Relaxed crystal structures

PdH2S4O14 (P21/c), relaxed in r2SCAN+rVV10:
{"group": "P2_1/c", "cell": {"a": 9.184, "b": 6.803, "c": 9.066, "beta": 116.98}, "sites": [["Pd", "2a", 0, 0, 0], ["H", "4e", 0.4693, 0.2132, 0.5598], ["S", "4e", 0.2035, 0.6818, 0.8843], ["S", "4e", 0.274, 0.1355, 0.6145], ["O", "4e", 0.0686, 0.6873, 0.7188], ["O", "4e", 0.1457, 0.0033, 0.4651], ["O", "4e", 0.1667, 0.2375, 0.1479], ["O", "4e", 0.208, 0.6475, 0.4822], ["O", "4e", 0.3559, 0.2401, 0.0339], ["O", "4e", 0.3595, 0.6226, 0.898], ["O", "4e", 0.3842, 0.0133, 0.7437]]}

FeIn2O4(OH) (P3m1), relaxed in r2SCAN+rVV10:
{"group": "P3m1", "cell": {"a": 3.315, "c": 10.645}, "sites": [["Fe", "1a", 0, 0, 0], ["O", "1b", "1/3", "2/3", 0.0052], ["O", "1a", 0, 0, 0.1914], ["O", "1a", 0, 0, 0.8155], ["In", "1b", "1/3", "2/3", 0.2867], ["In", "1b", "1/3", "2/3", 0.7129], ["O", "1c", "2/3", "1/3", 0.3882], ["O", "1c", "2/3", "1/3", 0.6166], ["H", "1c", "2/3", "1/3", 0.493]]}

(H3O)Ru3O6(SO4)2 (R3m), relaxed in r2SCAN+rVV10:
{"group": "R3m", "cell": {"a": 6.998, "c": 17.825}, "sites": [["Ru", "9b", 0.5, 0.5, 0.5], ["S", "3a", 0, 0, 0.309], ["S", "3a", 0, 0, 0.6949], ["O", "3a", 0, 0, 0.3885], ["O", "3a", 0, 0, 0.6153], ["O", "9b", 0.2162, 0.7838, 0.9455], ["O", "9b", 0.7838, 0.2162, 0.0573], ["O", "9b", 0.1263, 0.8737, 0.1478], ["O", "9b", 0.8732, 0.1268, 0.855], ["O", "3a", 0, 0, 1.0033], ["H", "9b", 0.0787, 0.9213, 0.9878]]}

MnSc2O4(OH) (P1), relaxed in r2SCAN+rVV10:
{"group": "P1", "cell": {"a": 3.283, "b": 5.72, "c": 10.723, "alpha": 74.64, "beta": 81.2, "gamma": 89.91}, "sites": [["Mn", "1a", 0, 0, 0], ["Mn", "1a", 0.4765, 0.506, 0.0009], ["Sc", "1a", 0.1327, 0.4826, 0.71], ["Sc", "1a", 0.3457, 0.6933, 0.2885], ["Sc", "1a", 0.6281, 0.9764, 0.7225], ["Sc", "1a", 0.8578, 0.2109, 0.2575], ["O", "1a", 0.0823, 0.1091, 0.8187], ["O", "1a", 0.174, 0.8605, 0.6289], ["O", "1a", 0.3016, 0.9952, 0.3745], ["O", "1a", 0.3908, 0.4297, 0.1889], ["O", "1a", 0.5014, 0.8402, 0.993], ["O", "1a", 0.5752, 0.5808, 0.8197], ["O", "1a", 0.6769, 0.3542, 0.6226], ["O", "1a", 0.7981, 0.4734, 0.3821], ["O", "1a", 0.8966, 0.894, 0.1904], ["O", "1a", 0.9679, 0.3196, 0.0295], ["H", "1a", 0.2515, 0.9533, 0.4747], ["H", "1a", 0.7452, 0.4129, 0.4871]]}

MnRh2O5H (P-6m2), relaxed in r2SCAN+rVV10:
{"group": "P-6m2", "cell": {"a": 3.179, "c": 10.082}, "sites": [["Mn", "1a", 0, 0, 0], ["Rh", "2h", "1/3", "2/3", 0.2887], ["O", "1c", "1/3", "2/3", 0], ["O", "2g", 0, 0, 0.1941], ["O", "2i", "2/3", "1/3", 0.3814], ["H", "1f", "2/3", "1/3", 0.5]]}

RhO(OH) (R3m), relaxed in r2SCAN+rVV10:
{"group": "R3m", "cell": {"a": 3.111, "c": 13.133}, "sites": [["Rh", "3a", 0, 0, 0], ["O", "3a", 0, 0, 0.4082], ["O", "3a", 0, 0, 0.5936], ["H", "3a", 0, 0, 0.4901]]}

RhO(OH) (P21/m), no spin, relaxed in r2SCAN+rVV10:
{"group": "P2_1/m", "cell": {"a": 5.402, "b": 3.106, "c": 4.761, "beta": 112.07}, "sites": [["Rh", "2e", 0.7454, 0.25, 0.0017], ["O", "2e", 0.1566, 0.25, 0.2201], ["O", "2e", 0.3454, 0.25, 0.7799], ["H", "2e", 0.2382, 0.25, 0.4578]]}

Mg2FeO3(OH)2 (P63/mmc), relaxed in r2SCAN+rVV10:
{"group": "P6_3/mmc", "cell": {"a": 3.209, "c": 20.299}, "sites": [["Fe", "2c", "1/3", "2/3", 0.25], ["O", "2b", 0, 0, 0.25], ["O", "4f", "1/3", "2/3", 0.1622], ["Mg", "4e", 0, 0, 0.1122], ["O", "4f", "1/3", "2/3", 0.9381], ["H", "4f", "1/3", "2/3", 0.9855]]}

Mg9FeO10(OH)2 (P3m1), relaxed in r2SCAN+rVV10:
{"group": "P3m1", "cell": {"a": 3.055, "c": 27.294}, "sites": [["Fe", "1a", 0, 0, -0.0002], ["O", "1b", "1/3", "2/3", -0.0002], ["O", "1a", 0, 0, 0.0658], ["Mg", "1b", "1/3", "2/3", 0.1043], ["O", "1c", "2/3", "1/3", 0.1488], ["Mg", "1a", 0, 0, 0.1926], ["O", "1b", "1/3", "2/3", 0.2366], ["Mg", "1c", "2/3", "1/3", 0.2805], ["O", "1a", 0, 0, 0.3244], ["Mg", "1b", "1/3", "2/3", 0.3683], ["O", "1c", "2/3", "1/3", 0.4123], ["Mg", "1a", 0, 0, 0.4566], ["O", "1b", "1/3", "2/3", 0.4948], ["H", "1b", "1/3", "2/3", 0.53], ["H", "1c", "2/3", "1/3", 0.5572], ["O", "1c", "2/3", "1/3", 0.5923], ["Mg", "1b", "1/3", "2/3", 0.6309], ["O", "1a", 0, 0, 0.6751], ["Mg", "1c", "2/3", "1/3", 0.7192], ["O", "1b", "1/3", "2/3", 0.763], ["Mg", "1a", 0, 0, 0.807], ["O", "1c", "2/3", "1/3", 0.8508], ["Mg", "1b", "1/3", "2/3", 0.8953], ["O", "1a", 0, 0, 0.9338]]}

La4Tc3O10(OH)4 (C2), relaxed in r2SCAN+rVV10:
{"group": "C2", "cell": {"a": 12.639, "b": 7.492, "c": 7.523, "beta": 123.19}, "sites": [["La", "2a", 0, 0, 0], ["La", "2b", 0, 0.0158, 0.5], ["La", "4c", 0.2119, 0.685, 0.4756], ["Tc", "2a", 0, 0.4861, 0], ["Tc", "4c", 0.2486, 0.7457, 0], ["O", "4c", 0.0452, 0.4918, 0.3004], ["O", "4c", 0.114, 0.7097, 0.6848], ["O", "4c", 0.1263, 0.2871, 0.6849], ["O", "4c", 0.1264, 0.6902, 0.0858], ["O", "4c", 0.1273, 0.9738, 0.3749], ["O", "4c", 0.1314, 0.285, 0.0953], ["O", "4c", 0.1775, 0.9963, 0.9335], ["H", "4c", 0.0515, 0.6219, 0.6778], ["H", "4c", 0.0602, 0.3703, 0.67]]}

Mg2CrO3(OH)2 (Pbcm), relaxed in r2SCAN+rVV10:
{"group": "Pbcm", "cell": {"a": 3.209, "b": 5.528, "c": 20.541}, "sites": [["Mg", "8e", 0.2473, 0.2478, 0.1109], ["Cr", "4d", 0.2367, 0.8995, 0.25], ["O", "4d", 0.2277, 0.2381, 0.25], ["O", "8e", 0.2449, 0.5826, 0.0613], ["O", "8e", 0.2867, 0.5801, 0.6622], ["H", "8e", 0.2427, 0.5833, 0.0144]]}

MnRh2O5H (P-6m2), relaxed in r2SCAN+rVV10:
{"group": "P-6m2", "cell": {"a": 3.189, "c": 9.963}, "sites": [["Mn", "1a", 0, 0, 0], ["Rh", "2h", "1/3", "2/3", 0.2867], ["O", "1e", "2/3", "1/3", 0], ["O", "2g", 0, 0, 0.1944], ["O", "2i", "2/3", "1/3", 0.38], ["H", "1f", "2/3", "1/3", 0.5]]}

Mn2Rh3O8H (R-3m), relaxed in r2SCAN:
{"group": "R-3m", "cell": {"a": 3.211, "c": 47.061}, "sites": [["Rh", "3a", 0, 0, 0], ["Rh", "6c", 0, 0, 0.1216], ["Mn", "6c", 0, 0, 0.7275], ["O", "6c", 0, 0, 0.6862], ["O", "6c", 0, 0, 0.7688], ["O", "6c", 0, 0, 0.3942], ["O", "6c", 0, 0, 0.4745], ["H", "3b", 0, 0, 0.5]]}

MnRh2O5H (P63/mmc), relaxed in r2SCAN:
{"group": "P6_3/mmc", "cell": {"a": 3.196, "c": 19.993}, "sites": [["Mn", "2c", "1/3", "2/3", 0.25], ["O", "2b", 0, 0, 0.25], ["O", "4f", "1/3", "2/3", 0.1527], ["Rh", "4f", "1/3", "2/3", 0.8934], ["O", "4e", 0, 0, 0.0599], ["H", "2a", 0, 0, 0]]}

Mn2Rh3O8H (P21/m), relaxed in r2SCAN:
{"group": "P2_1/m", "cell": {"a": 5.544, "b": 3.226, "c": 15.848, "beta": 96.62}, "sites": [["Rh", "2e", 0.7503, 0.25, 0.0001], ["Rh", "2e", 0.8671, 0.25, 0.3636], ["Rh", "2e", 0.6279, 0.25, 0.6367], ["Mn", "2e", 0.4737, 0.25, 0.1813], ["Mn", "2e", 0.026, 0.25, 0.8177], ["O", "2e", 0.4351, 0.25, 0.0583], ["O", "2e", 0.1442, 0.25, 0.182], ["O", "2e", 0.5169, 0.25, 0.3052], ["O", "2e", 0.2241, 0.25, 0.4222], ["O", "2e", 0.0645, 0.25, 0.9414], ["O", "2e", 0.3562, 0.25, 0.8182], ["O", "2e", 0.9839, 0.25, 0.6945], ["O", "2e", 0.278, 0.25, 0.578], ["H", "2e", 0.2483, 0.25, 0.4901]]}

Mn3Rh4O11H (P-6m2), relaxed in r2SCAN:
{"group": "P-6m2", "cell": {"a": 3.219, "c": 21.383}, "sites": [["Mn", "1a", 0, 0, 0], ["O", "1e", "2/3", "1/3", 0], ["O", "2g", 0, 0, 0.0909], ["Rh", "2h", "1/3", "2/3", 0.1338], ["O", "2i", "2/3", "1/3", 0.1766], ["Mn", "2i", "2/3", "1/3", 0.2674], ["O", "2g", 0, 0, 0.2675], ["O", "2i", "2/3", "1/3", 0.3583], ["Rh", "2h", "1/3", "2/3", 0.4009], ["O", "2g", 0, 0, 0.4439], ["H", "1b", 0, 0, 0.5]]}

Mn2Rh3O8H (Cm), relaxed in r2SCAN:
{"group": "Cm", "cell": {"a": 5.563, "b": 9.636, "c": 15.857, "beta": 96.71}, "sites": [["Rh", "2a", 0, 0, 0], ["Rh", "4b", -0.0001, 0.3335, 0], ["Rh", "2a", 0.1239, 0, 0.3632], ["Rh", "4b", 0.1193, 0.335, 0.3632], ["Rh", "2a", 0.8828, 0, 0.6368], ["Rh", "4b", 0.8773, 0.3316, 0.6368], ["Mn", "2a", 0.7266, 0, 0.1814], ["Mn", "4b", 0.7271, 0.3335, 0.1814], ["Mn", "2a", 0.2725, 0, 0.818], ["Mn", "4b", 0.2728, 0.3331, 0.818], ["O", "2a", 0.6864, 0, 0.0585], ["O", "4b", 0.6859, 0.3332, 0.0584], ["O", "2a", 0.314, 0, 0.9417], ["O", "4b", 0.3138, 0.3334, 0.9417], ["O", "2a", 0.3952, 0, 0.1813], ["O", "4b", 0.393, 0.3343, 0.1824], ["O", "2a", 0.6042, 0, 0.8178], ["O", "4b", 0.6071, 0.3343, 0.8187], ["O", "2a", 0.7667, 0, 0.3051], ["O", "4b", 0.7689, 0.3341, 0.3051], ["O", "2a", 0.2307, 0, 0.695], ["O", "4b", 0.2324, 0.3328, 0.695], ["O", "2a", 0.4734, 0, 0.4211], ["O", "4b", 0.474, 0.3333, 0.4224], ["O", "2a", 0.5265, 0, 0.5786], ["O", "4b", 0.5261, 0.3333, 0.5779], ["H", "2a", 0.5043, 0, 0.5126], ["H", "4b", 0.4969, 0.3333, 0.491]]}
